Relaxed structures from a DFT study of interstitial O in a stack of amorphous Al2O3 between TiN(001) electrodes with 5.2 more O per nm²

They can include metastable forms and reference structures, such as a clean host or a free molecule. Learned potentials proposed many of the starting structures, and made any amorphous part.

A periodic cell (Al68N65O115Ti65), relaxed in r2SCAN:
313
Lattice="10.79 0 0 0 10.79 0 0.1492 -0.0123 27.499" pbc="T T T"
Ti 8.807 4.133 0.049
N 1.106 0.514 0.146
Ti 3.171 1.05 0.074
N 5.165 1.319 0.121
N 0.129 4.743 0.112
Ti 2.336 4.976 0.096
N 4.33 5.479 0.053
Ti 10.626 6.78 0.134
N 9.121 2.319 0.24
N 2.885 3.02 0.194
N 6.802 3.836 0.163
N 8.474 6.324 0.169
N 1.811 7.165 0.219
N 5.911 7.95 0.206
Ti 8.018 8.544 0.224
N 10.095 8.814 0.156
Ti 1.463 9.228 0.166
N 3.477 9.575 0.164
N 7.451 10.404 0.234
Ti 9.31 2.126 2.091
Ti 0.94 0.597 2.171
N 3.081 0.926 2.186
Ti 5.164 1.343 2.243
N 7.207 1.754 2.237
Ti 2.679 2.995 2.205
Ti 6.766 3.795 2.227
N 8.874 4.247 2.181
Ti 0.175 4.554 2.156
N 2.242 5.054 2.186
N 6.384 5.902 2.182
Ti 8.446 6.31 2.203
N 10.538 6.744 2.204
N 3.892 7.551 2.24
N 8.036 8.409 2.245
Ti 10.112 8.923 2.202
N 1.411 9.246 2.213
Ti 3.508 9.624 2.248
Ti 7.626 10.515 2.246
N 9.704 0.122 2.289
N 0.579 2.586 2.279
N 4.75 3.408 2.28
Ti 4.339 5.476 2.266
Ti 1.865 7.136 2.278
Ti 5.904 7.983 2.267
N 5.532 10.052 2.268
N 0.988 0.518 4.331
Ti 3.066 0.923 4.33
N 5.148 1.337 4.345
N 9.29 2.171 4.343
N 2.653 2.998 4.345
N 6.804 3.827 4.346
N 0.161 4.659 4.318
Ti 2.222 5.062 4.319
Ti 6.398 5.89 4.336
N 8.463 6.32 4.333
Ti 10.527 6.734 4.3
Ti 8.059 8.398 4.326
N 10.117 8.822 4.346
Ti 1.383 9.23 4.304
N 3.475 9.636 4.346
Ti 9.705 0.113 4.372
Ti 7.222 1.758 4.373
Ti 0.566 2.586 4.386
Ti 4.739 3.405 4.382
Ti 8.888 4.24 4.359
N 4.312 5.483 4.36
N 1.815 7.145 4.359
Ti 3.884 7.566 4.379
N 5.968 7.978 4.357
Ti 5.551 10.058 4.371
N 7.63 10.474 4.362
Ti 5.14 1.321 6.441
Ti 0.152 4.682 6.445
Ti 8.486 6.356 6.445
Ti 5.993 7.98 6.438
Ti 3.47 9.628 6.437
N 9.714 0.089 6.485
Ti 0.984 0.49 6.458
N 3.062 0.918 6.482
N 7.227 1.746 6.499
Ti 9.309 2.151 6.481
N 0.577 2.59 6.514
Ti 2.641 2.998 6.452
N 4.724 3.409 6.506
Ti 6.816 3.839 6.47
N 8.883 4.248 6.499
N 2.226 5.074 6.492
Ti 4.298 5.494 6.475
N 6.396 5.907 6.492
N 10.524 6.74 6.45
Ti 1.775 7.154 6.463
N 3.893 7.563 6.508
N 8.052 8.4 6.501
Ti 10.11 8.809 6.496
N 1.396 9.22 6.465
N 5.558 10.048 6.492
Ti 7.652 10.448 6.46
N 1.029 0.51 8.501
N 5.13 1.325 8.502
N 9.313 2.166 8.51
N 2.651 2.977 8.521
N 6.813 3.817 8.518
N 4.319 5.498 8.532
N 8.448 6.351 8.527
N 1.783 7.138 8.492
N 5.998 7.977 8.526
N 10.095 8.81 8.544
N 3.481 9.626 8.503
N 0.141 4.692 8.585
N 7.645 10.465 8.563
Ti 3.062 0.885 8.717
Ti 7.236 1.695 8.695
Ti 0.604 2.578 8.697
Ti 4.676 3.344 8.668
Ti 8.904 4.241 8.662
Ti 6.46 5.95 8.706
Ti 3.92 7.599 8.672
Ti 2.162 5.115 8.762
Ti 1.414 9.192 8.828
Ti 5.546 10.045 8.759
Ti 9.768 0.107 8.901
Ti 8 8.447 8.896
Ti 10.438 6.773 9.002
O 7.173 1.939 10.484
O 4.851 3.61 10.519
O 2.504 5.186 10.526
O 6.289 5.603 10.51
O 3.922 7.322 10.541
O 1.574 8.997 10.53
O 10.021 0.169 10.575
O 3.117 0.921 10.614
O 0.58 2.63 10.607
O 8.646 4.14 10.563
O 5.51 9.958 10.557
O 10.127 6.91 10.717
Al 6.775 3.788 10.847
Al 4.409 5.537 10.775
O 7.882 8.523 10.809
Al 10.003 3.459 11.504
Al 1.98 1.915 11.642
Al 2.645 8.105 11.585
Al 4.379 0.154 11.758
Al 9.24 7.966 11.859
Al 6.837 9.64 11.956
Al 7.334 1.479 12.25
O 2.68 3.39 12.255
Al 1.909 5.004 12.297
Al 10.099 0.08 12.406
O 9.099 2.247 12.447
O 3.597 9.39 12.362
O 8.267 10.669 12.37
O 5.984 0.33 12.548
O 6.394 3.112 12.517
O 0.16 4.564 12.468
O 4.478 5.254 12.516
O 1.977 6.8 12.547
O 10.434 9.093 12.539
O 1.037 0.887 12.691
Al 4.503 3.334 12.695
O 4.017 1.5 12.934
O 6.053 8.573 13.239
O 8.613 7.782 13.532
Al 4.4 8.769 13.812
Al 9.303 2.457 14.203
Al 10.423 8.352 14.176
O 10.041 0.543 14.255
O 8.95 4.247 14.304
Al 10.777 4.655 14.347
O 1.924 4.959 14.299
Al 4.827 5.646 14.282
O 10.704 6.556 14.435
Al 1.956 6.863 14.434
O 3.836 7.187 14.385
O 1.474 8.633 14.409
Al 0.983 1.268 14.481
O 4.429 3.871 14.493
O 6.551 6.123 14.514
Al 7.123 7.962 14.537
O 0.18 2.843 14.605
Al 4.039 1.063 14.662
O 2.586 2.015 14.893
O 3.851 10.077 14.914
O 8.018 1.594 15.043
Al 2.816 3.704 15.231
Al 7.821 5.145 15.266
O 7.424 9.707 15.335
Al 8.879 10.69 15.434
Al 2.279 9.542 15.645
O 9.89 9.078 15.717
O 1.353 0.195 15.876
O 5.208 1.489 15.918
Al 6.757 2.272 15.976
O 1.523 6.833 16.201
O 6.09 7.964 16.205
O 6.965 3.974 16.258
O 10.691 4.726 16.337
O 8.679 6.348 16.299
Al 10.535 6.468 16.267
O 4.364 5.537 16.482
O 2.351 3.709 16.981
Al 6.918 9.346 16.992
Al 5.468 6.654 17.155
O 2.84 8.783 17.162
O 8.931 0.105 17.282
O 10.821 1.964 17.543
Al 0.615 3.636 17.464
Al 9.844 9.248 17.526
Al 1.349 0.705 17.62
O 6.951 1.901 17.732
O 3.272 0.919 17.796
Al 5.074 1.461 17.804
Al 1.721 7.433 17.804
O 10.529 7.463 17.849
Al 3.597 4.697 17.858
Al 8.28 6.734 17.99
O 8.156 8.508 17.972
O 0.67 9.857 17.976
O 5.673 10.165 18.027
Al 6.867 3.843 18.132
O 6.748 5.838 18.117
O 4.861 3.356 18.16
Al 4.159 9.182 18.201
Al 9.027 1.684 18.26
O 8.722 3.53 18.353
O 2.353 5.888 18.48
O 4.704 7.525 18.494
O 0.375 3.971 19.266
O 1.471 0.725 19.547
O 9.186 6.159 19.458
Al 3.201 1.021 19.595
O 1.447 7.835 19.629
O 5.018 1.27 19.715
Al 9.459 4.41 19.666
Al 1.027 9.777 19.747
O 4.285 5.247 19.814
O 3.689 9.883 19.766
O 6.624 3.774 19.894
Al 10.42 7.453 19.895
O 10.061 9.27 19.934
O 9.223 1.248 20.023
Al 4.847 3.376 20.12
Al 5.221 6.852 20.11
O 3.068 2.775 20.178
Al 2.701 6.299 20.172
Al 5.643 10.305 20.173
O 6.091 8.499 20.371
Al 1.527 3.502 20.542
Al 8.854 10.308 20.913
O 7.111 0.124 21.094
O 3.723 7.449 21.103
O 1.793 5.148 21.191
O 8.958 3.901 21.306
O 6.512 6.164 21.252
O 1.703 9.743 21.424
Al 6.92 4.37 21.52
Al 9.688 2.093 21.61
O 10.626 6.919 21.641
O 8.518 8.554 21.64
Al 3.421 9.164 21.605
Al 6.962 7.823 21.721
O 0.627 2.633 21.783
O 5.362 3.423 21.919
O 4.854 10.206 21.866
O 9.947 0.254 22.199
Al 0.87 5.8 22.531
Al 6.037 0.478 22.595
Al 0.711 10.362 22.727
Al 9.646 7.836 22.853
O 7.303 4.595 23.272
O 9.118 2.443 23.351
O 1.651 0.888 23.543
O 4.717 1.405 23.464
Al 1.273 2.792 23.486
O 2.814 3.671 23.533
O 2.021 6.649 23.533
O 6.533 7.744 23.462
O 3.148 9.434 23.523
Al 4.591 3.332 23.554
Al 9.067 4.352 23.582
O 0.205 4.493 23.601
O 0.445 8.768 23.59
O 7.302 0.008 23.724
O 9.057 6.346 23.709
O 4.733 5.304 23.826
Al 6.335 5.967 23.948
Al 3.382 0.363 24.007
O 8.973 9.041 23.994
Al 8.666 1.036 24.354
Al 3.114 5.539 24.409
Al 2.158 8.246 24.406
Al 7.197 9.095 24.513
O 10.066 0.185 25.226
O 0.717 2.609 25.255
O 4.951 3.297 25.382
O 3.465 7.339 25.441
Ti 10.158 8.989 25.44
O 9.317 4.54 25.532
Al 8.749 6.394 25.546
O 5.814 9.653 25.534
O 7.684 1.694 25.649
Al 0.378 4.343 25.647
O 6.933 6.001 25.614
O 2.982 0.794 25.678
O 2.055 4.991 25.719
O 10.517 7.027 25.722
O 1.363 9.348 25.719
Ti 1.031 0.823 25.835
O 8.203 8.218 25.868
Ti 4.972 3.387 27.1
Ti 3.934 7.502 27.204
Ti 5.631 9.922 27.26
Ti 7.411 1.61 27.355
Ti 6.472 5.951 27.488

A periodic cell (Al68N65O115Ti65), relaxed in r2SCAN:
313
Lattice="10.79 0 0 0 10.79 0 0.1492 -0.0123 27.499" pbc="T T T"
Ti 9.852 0.317 0.005
Ti 8.847 4.132 0.024
Ti 2.279 4.978 0.029
N 5.109 1.325 0.148
N 0.112 4.772 0.138
N 4.304 5.475 0.076
Ti 10.603 6.748 0.114
N 10.078 8.949 0.128
Ti 1.472 9.253 0.08
N 1.001 0.42 0.23
N 9.16 2.182 0.228
N 2.813 3.037 0.19
N 6.801 3.831 0.167
N 8.457 6.308 0.178
N 1.798 7.141 0.239
N 5.912 7.968 0.208
Ti 7.947 8.531 0.194
N 3.455 9.614 0.171
N 7.549 10.472 0.214
N 9.7 0.136 2.184
Ti 1.005 0.599 2.22
N 3.06 0.934 2.217
Ti 5.095 1.351 2.198
N 7.175 1.765 2.248
Ti 9.314 2.183 2.219
Ti 2.644 2.991 2.152
Ti 6.763 3.796 2.233
N 8.863 4.245 2.173
Ti 0.169 4.584 2.175
N 2.232 5.056 2.183
N 6.366 5.903 2.185
Ti 8.43 6.298 2.21
N 10.521 6.756 2.199
N 3.879 7.554 2.243
N 8.022 8.415 2.231
Ti 10.115 8.897 2.239
N 1.403 9.23 2.229
N 5.522 10.067 2.241
N 0.582 2.596 2.304
N 4.726 3.413 2.267
Ti 4.319 5.473 2.255
Ti 1.856 7.139 2.263
Ti 5.895 7.985 2.261
Ti 3.488 9.641 2.253
Ti 7.556 10.528 2.268
Ti 9.696 0.115 4.329
N 0.982 0.517 4.346
N 5.126 1.341 4.342
N 9.278 2.177 4.349
N 2.643 3.003 4.346
N 0.152 4.667 4.33
Ti 2.221 5.067 4.341
Ti 6.375 5.892 4.339
N 8.451 6.326 4.337
Ti 10.521 6.748 4.306
Ti 8.047 8.399 4.318
N 10.107 8.823 4.349
Ti 1.383 9.223 4.329
N 3.466 9.641 4.347
Ti 3.057 0.932 4.377
Ti 7.192 1.765 4.372
Ti 0.575 2.602 4.401
Ti 4.716 3.408 4.383
N 6.789 3.832 4.351
Ti 8.873 4.25 4.355
N 4.3 5.486 4.358
N 1.806 7.149 4.357
Ti 3.871 7.563 4.379
N 5.954 7.983 4.356
Ti 5.538 10.069 4.37
N 7.618 10.483 4.359
Ti 5.132 1.323 6.45
Ti 0.142 4.692 6.45
Ti 8.473 6.362 6.443
Ti 5.987 7.988 6.439
Ti 3.467 9.631 6.439
Ti 7.641 10.451 6.449
N 9.703 0.094 6.466
Ti 0.975 0.492 6.462
N 3.054 0.922 6.502
N 7.215 1.749 6.495
Ti 9.302 2.149 6.464
N 0.569 2.594 6.52
Ti 2.63 3 6.465
N 4.713 3.413 6.511
Ti 6.804 3.843 6.472
N 8.873 4.255 6.502
N 2.216 5.079 6.499
Ti 4.291 5.501 6.477
N 6.386 5.911 6.493
N 10.515 6.745 6.458
Ti 1.765 7.155 6.472
N 3.885 7.565 6.511
N 8.04 8.406 6.495
Ti 10.099 8.817 6.481
N 1.387 9.225 6.475
N 5.55 10.052 6.495
N 1.018 0.512 8.506
N 5.125 1.329 8.509
N 9.306 2.171 8.502
N 2.643 2.984 8.532
N 6.807 3.82 8.517
N 4.312 5.502 8.536
N 8.439 6.355 8.527
N 1.778 7.144 8.497
N 5.99 7.979 8.524
N 10.085 8.814 8.544
N 3.475 9.626 8.512
N 0.133 4.694 8.587
N 7.637 10.47 8.558
Ti 3.055 0.886 8.709
Ti 7.229 1.698 8.696
Ti 0.594 2.58 8.702
Ti 4.669 3.347 8.672
Ti 8.897 4.244 8.669
Ti 6.45 5.957 8.708
Ti 3.908 7.605 8.679
Ti 2.159 5.115 8.766
Ti 1.402 9.197 8.83
Ti 5.54 10.048 8.763
Ti 9.759 0.11 8.905
Ti 7.999 8.453 8.9
Ti 10.43 6.778 8.999
O 7.175 1.942 10.483
O 4.851 3.615 10.521
O 2.502 5.19 10.529
O 6.286 5.607 10.511
O 3.918 7.326 10.543
O 1.567 9.001 10.532
O 10.011 0.173 10.575
O 3.117 0.922 10.613
O 0.574 2.632 10.608
O 8.643 4.144 10.564
O 5.512 9.957 10.557
O 10.122 6.912 10.714
Al 4.406 5.541 10.783
O 7.884 8.527 10.808
Al 6.77 3.791 10.851
Al 10.003 3.464 11.51
Al 1.981 1.916 11.639
Al 2.639 8.112 11.589
Al 4.377 0.158 11.758
Al 9.242 7.968 11.861
Al 6.839 9.645 11.96
Al 7.336 1.483 12.253
O 2.679 3.391 12.251
Al 1.911 5.005 12.301
Al 10.1 0.081 12.41
O 9.099 2.251 12.447
O 3.599 9.393 12.36
O 8.268 10.672 12.371
O 5.985 0.335 12.543
O 6.395 3.115 12.518
O 0.162 4.568 12.468
O 4.475 5.255 12.523
O 1.975 6.803 12.545
O 10.435 9.094 12.54
O 1.037 0.888 12.688
Al 4.501 3.335 12.7
O 4.019 1.503 12.932
O 6.057 8.577 13.238
O 8.615 7.782 13.531
Al 4.403 8.771 13.812
Al 9.309 2.458 14.205
Al 10.426 8.355 14.181
O 10.047 0.544 14.255
O 8.958 4.248 14.304
O 1.928 4.96 14.297
Al 4.825 5.643 14.3
Al 10.783 4.655 14.352
O 10.706 6.556 14.433
Al 1.959 6.868 14.429
O 3.837 7.19 14.382
O 1.477 8.639 14.405
Al 0.989 1.269 14.48
O 4.429 3.865 14.494
O 6.554 6.12 14.512
Al 7.127 7.964 14.535
O 0.187 2.844 14.601
Al 4.047 1.066 14.662
O 2.592 2.015 14.888
O 3.854 10.081 14.909
O 8.028 1.594 15.044
Al 2.815 3.701 15.233
Al 7.827 5.146 15.263
O 7.438 9.714 15.334
Al 8.895 10.693 15.446
Al 2.281 9.547 15.644
O 9.899 9.082 15.722
O 1.36 0.202 15.876
O 5.22 1.488 15.915
Al 6.77 2.27 15.982
O 1.527 6.836 16.19
O 6.098 7.968 16.19
O 6.982 3.972 16.261
O 10.706 4.724 16.349
O 8.685 6.347 16.293
Al 10.54 6.466 16.267
O 4.381 5.534 16.463
O 2.365 3.705 16.983
Al 6.926 9.346 16.985
Al 5.482 6.654 17.14
O 2.862 8.779 17.148
O 8.961 0.116 17.292
Al 0.634 3.65 17.495
Al 9.857 9.252 17.54
Al 1.367 0.704 17.627
O 10.847 1.973 17.566
O 6.968 1.901 17.734
O 3.283 0.913 17.802
Al 5.088 1.452 17.802
Al 1.742 7.429 17.788
O 10.53 7.46 17.841
Al 3.621 4.691 17.852
Al 8.291 6.736 17.986
O 8.161 8.51 17.962
O 0.702 9.845 17.96
O 5.686 10.179 18.007
O 4.877 3.345 18.147
Al 6.888 3.837 18.133
O 6.756 5.842 18.113
Al 4.176 9.191 18.19
Al 9.062 1.69 18.282
O 8.741 3.531 18.38
O 2.366 5.877 18.453
O 4.72 7.531 18.473
O 0.384 3.973 19.304
O 9.192 6.16 19.453
O 1.488 0.699 19.561
Al 3.213 1.017 19.605
O 1.462 7.813 19.597
O 5.034 1.277 19.715
Al 9.466 4.417 19.702
Al 1.054 9.749 19.733
O 4.305 5.241 19.77
O 3.732 9.885 19.763
O 6.638 3.776 19.89
Al 10.433 7.451 19.862
O 10.071 9.268 19.891
O 9.252 1.263 20.05
Al 4.854 3.36 20.102
Al 2.724 6.291 20.141
Al 5.244 6.852 20.08
O 3.067 2.772 20.175
Al 5.66 10.311 20.172
O 6.101 8.508 20.354
Al 1.537 3.504 20.591
Al 8.898 10.304 20.916
O 7.147 0.119 21.085
O 3.755 7.428 21.07
O 1.826 5.164 21.19
O 6.513 6.179 21.243
O 8.969 3.976 21.366
O 1.745 9.64 21.385
Al 6.885 4.39 21.513
O 10.639 6.957 21.614
O 8.519 8.567 21.615
Al 3.469 9.131 21.598
Al 9.736 2.042 21.661
Al 6.96 7.84 21.718
O 0.636 2.658 21.846
O 5.346 3.437 21.889
O 4.886 10.215 21.874
O 10.05 0.221 22.181
Al 0.889 5.857 22.499
Al 6.109 0.474 22.582
Al 0.825 10.325 22.696
Al 9.639 7.842 22.821
O 1.887 0.822 23.32
O 9.027 2.41 23.314
O 7.258 4.592 23.264
Al 9.05 4.375 23.395
O 4.824 1.405 23.452
Al 1.4 2.543 23.531
Al 4.663 3.278 23.549
O 2.855 3.606 23.504
O 2.098 6.602 23.533
O 6.513 7.779 23.457
O 3.225 9.344 23.492
O 10.886 4.693 23.551
O 0.483 8.758 23.574
O 7.344 0.016 23.746
O 8.945 6.392 23.668
O 4.732 5.278 23.819
Al 3.485 0.288 23.946
Al 6.315 5.988 23.935
O 9.013 9.044 23.967
Al 3.065 5.296 24.273
Al 2.265 8.176 24.411
Al 8.613 1.104 24.459
Al 7.235 9.109 24.511
O 0.601 2.626 25.055
O 4.907 3.309 25.409
Al 0.334 4.282 25.413
Ti 10.223 8.975 25.371
Al 8.72 6.379 25.497
O 3.576 7.428 25.511
O 9.742 0.096 25.57
O 3.265 0.71 25.627
O 9.279 4.551 25.556
O 6.896 5.998 25.615
O 5.863 9.693 25.556
O 7.551 1.823 25.654
O 2.016 4.991 25.677
O 10.451 7.009 25.743
O 1.393 9.079 25.729
O 8.191 8.204 25.851
Ti 4.916 3.393 27.126
Ti 3.965 7.502 27.226
Ti 3.16 0.99 27.324
Ti 5.617 9.989 27.257
Ti 7.299 1.705 27.358
Ti 6.489 5.917 27.472

A periodic cell (Al68N65O114Ti65), relaxed in r2SCAN:
312
Lattice="10.79 0 0 0 10.79 0 0.1492 -0.0123 27.499" pbc="T T T"
N 1.087 0.49 0.136
N 5.172 1.323 0.126
N 9.261 2.232 0.107
N 6.834 3.819 0.127
Ti 8.802 4.232 0.084
N 0.129 4.749 0.085
Ti 2.347 4.965 0.086
N 4.345 5.45 0.077
N 8.476 6.356 0.098
N 10.134 8.843 0.104
Ti 1.49 9.246 0.136
N 2.856 3.023 0.177
Ti 10.66 6.746 0.153
N 1.831 7.141 0.222
N 5.942 7.964 0.166
Ti 7.998 8.539 0.152
N 3.476 9.602 0.174
N 7.468 10.42 0.172
N 8.883 4.239 2.141
Ti 0.959 0.586 2.172
N 3.082 0.924 2.196
Ti 5.155 1.345 2.2
N 7.229 1.752 2.189
Ti 9.341 2.115 2.154
Ti 2.685 2.968 2.177
N 4.757 3.398 2.249
Ti 6.79 3.782 2.216
Ti 0.188 4.556 2.164
N 2.256 5.043 2.174
N 6.396 5.899 2.156
Ti 8.44 6.327 2.2
N 10.547 6.743 2.185
N 3.907 7.548 2.2
Ti 5.925 7.99 2.241
N 8.039 8.418 2.179
Ti 10.123 8.918 2.16
N 1.427 9.24 2.202
Ti 3.495 9.654 2.234
N 5.543 10.056 2.222
Ti 7.637 10.513 2.195
N 9.713 0.114 2.254
N 0.595 2.582 2.261
Ti 4.354 5.452 2.253
Ti 1.885 7.134 2.262
Ti 9.712 0.103 4.339
N 0.998 0.51 4.318
Ti 3.079 0.919 4.348
N 5.154 1.332 4.32
Ti 7.229 1.749 4.343
N 9.3 2.164 4.313
N 2.664 2.992 4.324
N 6.812 3.822 4.324
Ti 8.895 4.24 4.298
N 0.17 4.655 4.305
Ti 2.234 5.057 4.306
N 4.321 5.477 4.345
Ti 6.403 5.886 4.307
N 8.471 6.323 4.312
Ti 10.538 6.742 4.274
N 1.825 7.142 4.339
N 5.978 7.976 4.331
Ti 8.066 8.403 4.263
N 10.124 8.818 4.329
Ti 1.396 9.223 4.281
N 3.484 9.634 4.33
Ti 5.559 10.061 4.344
N 7.641 10.471 4.325
Ti 0.589 2.58 4.367
Ti 4.745 3.393 4.365
Ti 3.892 7.565 4.353
Ti 0.994 0.485 6.443
Ti 5.149 1.315 6.424
Ti 9.316 2.144 6.444
Ti 2.646 2.993 6.435
Ti 6.821 3.831 6.444
Ti 0.159 4.681 6.423
Ti 8.49 6.357 6.413
N 10.531 6.738 6.427
Ti 1.783 7.15 6.44
Ti 5.995 7.978 6.413
N 1.4 9.217 6.444
Ti 3.485 9.626 6.42
Ti 7.654 10.444 6.434
N 9.719 0.083 6.459
N 3.068 0.913 6.48
N 7.232 1.74 6.472
N 0.583 2.587 6.496
N 4.731 3.404 6.49
N 8.889 4.247 6.47
N 2.232 5.072 6.475
Ti 4.308 5.489 6.455
N 6.402 5.902 6.467
N 3.902 7.558 6.488
N 8.058 8.397 6.46
Ti 10.114 8.806 6.489
N 5.566 10.044 6.471
N 1.029 0.505 8.487
N 5.137 1.321 8.488
N 9.315 2.163 8.479
N 2.654 2.976 8.512
N 6.821 3.813 8.495
N 4.319 5.493 8.518
N 8.452 6.348 8.499
N 1.789 7.138 8.475
N 6.007 7.973 8.503
N 10.097 8.807 8.52
N 3.483 9.619 8.492
N 7.649 10.458 8.54
Ti 4.674 3.337 8.641
Ti 8.909 4.233 8.648
N 0.143 4.689 8.56
Ti 3.92 7.595 8.649
Ti 3.065 0.882 8.688
Ti 7.237 1.693 8.669
Ti 0.612 2.578 8.675
Ti 2.167 5.112 8.741
Ti 6.467 5.944 8.68
Ti 5.548 10.041 8.74
Ti 1.423 9.188 8.815
Ti 9.771 0.109 8.885
Ti 7.997 8.444 8.883
Ti 10.439 6.767 8.981
O 7.178 1.936 10.464
O 4.849 3.605 10.503
O 8.649 4.136 10.544
O 2.495 5.183 10.514
O 6.292 5.597 10.487
O 3.922 7.316 10.525
O 1.568 8.986 10.52
O 5.505 9.951 10.542
O 10.013 0.168 10.564
O 3.112 0.92 10.606
O 0.574 2.627 10.595
Al 4.408 5.528 10.742
O 10.121 6.91 10.699
Al 6.768 3.781 10.821
O 7.877 8.523 10.801
Al 10.002 3.454 11.491
Al 1.969 1.909 11.627
Al 2.644 8.092 11.566
Al 4.368 0.151 11.74
Al 9.236 7.964 11.843
Al 6.827 9.64 11.936
Al 7.327 1.48 12.229
O 2.671 3.384 12.251
Al 1.902 4.999 12.28
Al 10.092 0.079 12.395
O 9.091 2.252 12.442
O 3.586 9.384 12.354
O 8.26 10.668 12.368
O 5.976 0.33 12.527
O 6.389 3.11 12.499
O 0.152 4.557 12.47
O 4.476 5.25 12.491
O 1.974 6.796 12.549
O 10.427 9.09 12.537
O 1.028 0.89 12.698
Al 4.497 3.327 12.673
O 4.013 1.495 12.935
O 6.042 8.573 13.23
O 8.607 7.774 13.524
Al 4.387 8.767 13.803
Al 9.288 2.459 14.198
Al 4.828 5.644 14.238
Al 10.408 8.34 14.167
O 10.025 0.548 14.254
O 8.942 4.249 14.318
Al 10.772 4.647 14.348
O 1.913 4.952 14.304
Al 1.951 6.854 14.437
O 3.834 7.18 14.386
O 1.46 8.624 14.42
Al 0.969 1.265 14.494
O 4.423 3.876 14.483
O 6.546 6.121 14.511
O 10.694 6.548 14.451
Al 7.112 7.963 14.524
O 0.165 2.839 14.622
Al 4.031 1.06 14.658
O 2.576 2.005 14.906
O 3.835 10.071 14.917
O 7.992 1.604 15.037
Al 2.813 3.701 15.235
Al 7.811 5.145 15.276
O 7.4 9.709 15.331
Al 8.847 10.704 15.415
Al 2.26 9.548 15.644
O 9.869 9.082 15.697
O 1.323 0.189 15.913
O 5.187 1.486 15.931
Al 6.737 2.276 15.986
O 1.524 6.82 16.213
O 6.079 7.96 16.204
O 6.951 3.98 16.278
O 8.668 6.341 16.322
Al 10.531 6.455 16.28
O 10.684 4.717 16.367
O 4.345 5.527 16.51
O 2.346 3.696 16.993
Al 6.89 9.351 16.988
Al 5.434 6.666 17.156
O 2.776 8.819 17.194
O 8.906 0.12 17.263
Al 0.616 3.637 17.496
Al 9.809 9.254 17.481
O 10.821 1.966 17.596
Al 1.322 0.687 17.667
O 6.931 1.9 17.743
O 3.25 0.889 17.838
Al 5.058 1.445 17.82
Al 1.723 7.418 17.817
Al 3.588 4.681 17.874
O 10.527 7.475 17.856
Al 8.251 6.745 18.001
O 8.146 8.522 17.964
O 5.643 10.173 18.03
Al 6.855 3.83 18.143
O 0.561 9.893 18.066
O 4.843 3.334 18.18
O 6.71 5.87 18.153
Al 4.11 9.216 18.221
Al 9.029 1.675 18.278
O 8.714 3.522 18.369
O 2.337 5.871 18.507
O 4.669 7.554 18.492
O 0.369 3.981 19.31
O 9.173 6.164 19.462
O 1.466 0.697 19.623
Al 3.187 1.02 19.638
O 1.445 7.845 19.634
O 5.006 1.258 19.745
Al 9.444 4.41 19.679
O 4.301 5.248 19.808
Al 0.962 9.768 19.826
O 3.68 9.882 19.817
O 6.617 3.786 19.9
Al 10.441 7.429 19.864
O 9.221 1.238 20.048
Al 4.845 3.362 20.132
Al 5.265 6.849 20.074
O 10.006 9.208 20.096
O 3.052 2.778 20.204
Al 2.741 6.28 20.186
Al 5.637 10.293 20.191
O 6.161 8.497 20.339
Al 1.516 3.509 20.599
Al 8.835 10.337 20.993
O 7.098 0.148 21.126
O 3.755 7.441 21.101
O 1.837 5.154 21.239
O 8.929 3.906 21.314
O 6.528 6.181 21.266
Al 6.912 4.375 21.53
O 1.632 9.666 21.511
Al 9.662 2.125 21.639
O 10.636 6.891 21.63
Al 3.389 9.136 21.62
O 0.592 2.676 21.846
Al 6.906 7.847 21.782
O 5.36 3.416 21.914
O 4.89 10.099 21.897
O 8.423 8.678 21.956
O 9.89 0.327 22.272
Al 6.05 0.393 22.625
Al 0.904 5.823 22.561
Al 9.646 7.766 22.805
Al 0.642 10.367 22.804
O 7.283 4.602 23.284
O 4.75 1.36 23.424
O 9.048 2.45 23.374
O 1.697 0.884 23.458
O 6.397 7.734 23.495
O 3.156 9.388 23.524
Al 1.274 2.68 23.565
Al 4.623 3.262 23.554
O 2.808 3.608 23.568
Al 9.032 4.343 23.619
O 0.177 4.569 23.627
O 2.075 6.658 23.59
O 10.691 8.928 23.624
O 8.986 6.404 23.69
O 7.352 10.602 23.735
O 4.717 5.241 23.772
Al 3.354 0.345 23.992
Al 6.284 5.943 23.968
Al 8.602 0.998 24.333
Al 3.098 5.346 24.35
Al 2.547 8.116 24.555
Al 6.924 9.057 24.599
O 9.915 0.174 25.328
O 0.58 2.675 25.296
O 4.955 3.296 25.38
O 9.263 4.58 25.508
Al 8.731 6.444 25.51
O 3.744 7.261 25.52
O 8.342 8.404 25.512
O 3.23 0.786 25.648
O 7.584 1.687 25.585
Al 0.334 4.474 25.597
O 6.921 6.075 25.599
O 5.634 9.705 25.555
O 2.052 5.001 25.707
O 10.507 6.954 25.723
Ti 10.375 8.948 25.666
O 1.486 9.018 25.664
Ti 10.75 1.386 26.562
Ti 4.973 3.38 27.11
Ti 7.371 1.624 27.311
Ti 4.015 7.483 27.323
Ti 5.611 9.98 27.314
Ti 3.245 1.014 27.369
Ti 6.488 5.929 27.493
